Relaxed structures: CuAl2 with Co on 3 of 8 Cu sites

The cell and atoms relaxed within their starting symmetry. The learned potential PET-MAD chose the sites of any additives.

The crystal (Al16Co3Cu5), relaxed in r2SCAN:
{"group": "I422", "cell": {"a": 8.386, "c": 9.524}, "sites": [["Al", "16k", 0.0858, 0.2492, 0.8754], ["Al", "16k", 0.0859, 0.2571, 0.3707], ["Co", "2a", 0, 0, 0], ["Co", "4d", 0, 0.5, 0.25], ["Cu", "2b", 0, 0, 0.5], ["Cu", "4c", 0, 0.5, 0], ["Cu", "4e", 0, 0, 0.2531]]}
